Relaxed structures: P6422 TaSi2(0001) on P-6m2 TaN(10-10)

5 cells of TaSi2(0001) on 12 of TaN(10-10), with [1-100] along [1-213]; the film is strained by +3.6% and −0.7% in the plane and −0.4% along its normal. The learned potential PET-MAD placed the film on the substrate, for up to three pairs of terminations. DFT then relaxed up to 6 Å on each side of the interface, with the rest of the substrate held and the rest of the film rigid, and the same atoms of each slab alone.

The strained slab of P6422 TaSi2(0001) alone (60 Si and 30 Ta atoms), relaxed in r2SCAN+rVV10:
90
Lattice="5.7615 5.861 0 -11.5231 5.861 0 0 0 24" pbc="T T F"
Si -0.132 2.214 6.081
Si 2.999 3.576 6.065
Si -2.44 2.526 6.48
Si -7.48 4.164 6.505
Si -2.947 5.649 6.533
Si -5.684 6.038 6.515
Si 1.52 6.638 6.454
Si -1.058 7.501 6.482
Si -6.199 9.136 6.469
Si -4.558 11.095 6.524
Ta -0.41 4.794 6.606
Ta 4.299 5.831 6.627
Ta -8.235 6.878 6.579
Ta -4.86 3.51 6.69
Ta -3.755 8.215 6.678
Si -9.723 7.346 8.635
Ta -0.866 2.357 8.723
Si -3.476 3.189 8.748
Si 1.068 4.357 8.655
Si -1.699 5.028 8.732
Si 2.885 6.194 8.678
Si -6.946 6.679 8.716
Si -2.347 7.883 8.742
Si -5.157 8.512 8.736
Ta -7.776 9.364 8.706
Si -5.804 11.401 8.702
Si -6.281 3.831 8.755
Ta -8.927 4.643 8.752
Ta -4.321 5.856 8.795
Ta 0.275 7.055 8.78
Si -0.424 0.948 10.888
Ta -3.165 1.738 10.895
Ta 1.442 2.922 10.867
Si -1.306 3.736 10.891
Si -3.87 4.447 10.922
Si 3.306 4.907 10.875
Ta -6.619 5.271 10.904
Si 0.744 5.606 10.883
Si -9.381 6.099 10.87
Ta -2.024 6.442 10.906
Si -4.774 7.268 10.919
Si -7.34 7.976 10.881
Si -0.17 8.432 10.919
Si -2.714 9.141 10.909
Ta -5.479 9.972 10.884
Si 0.509 1.886 13.082
Si -2.237 2.794 13.082
Ta -4.898 3.51 13.099
Si 2.372 3.966 13.082
Si -7.557 4.23 13.082
Ta -0.288 4.682 13.099
Si -2.948 5.402 13.082
Ta 4.321 5.854 13.099
Si -5.694 6.31 13.082
Si 1.662 6.575 13.082
Ta -8.355 7.026 13.099
Si -1.085 7.483 13.082
Ta -3.745 8.198 13.099
Si -6.404 8.919 13.082
Si -4.542 10.999 13.082
Ta -0.866 2.336 15.246
Si -3.515 3.162 15.24
Si -6.279 3.859 15.241
Si 1.095 4.334 15.24
Ta -8.932 4.681 15.246
Si -1.67 5.031 15.241
Ta -4.323 5.853 15.246
Si 2.939 6.203 15.241
Si -6.971 6.679 15.24
Ta 0.286 7.025 15.246
Si -9.736 7.375 15.241
Si -2.362 7.851 15.24
Si -5.127 8.548 15.241
Ta -7.78 9.37 15.246
Si -5.819 11.367 15.24
Ta -3.169 1.75 17.306
Ta 1.441 2.922 17.306
Ta -6.626 5.266 17.306
Ta -2.016 6.439 17.306
Ta -5.473 9.955 17.306
Si -0.469 0.893 17.426
Si -1.251 3.787 17.43
Si -3.926 4.409 17.426
Si 3.358 4.959 17.43
Si 0.684 5.582 17.426
Si -9.317 6.131 17.43
Si -4.708 7.303 17.43
Si -7.383 7.926 17.426
Si -0.099 8.476 17.43
Si -2.773 9.098 17.426
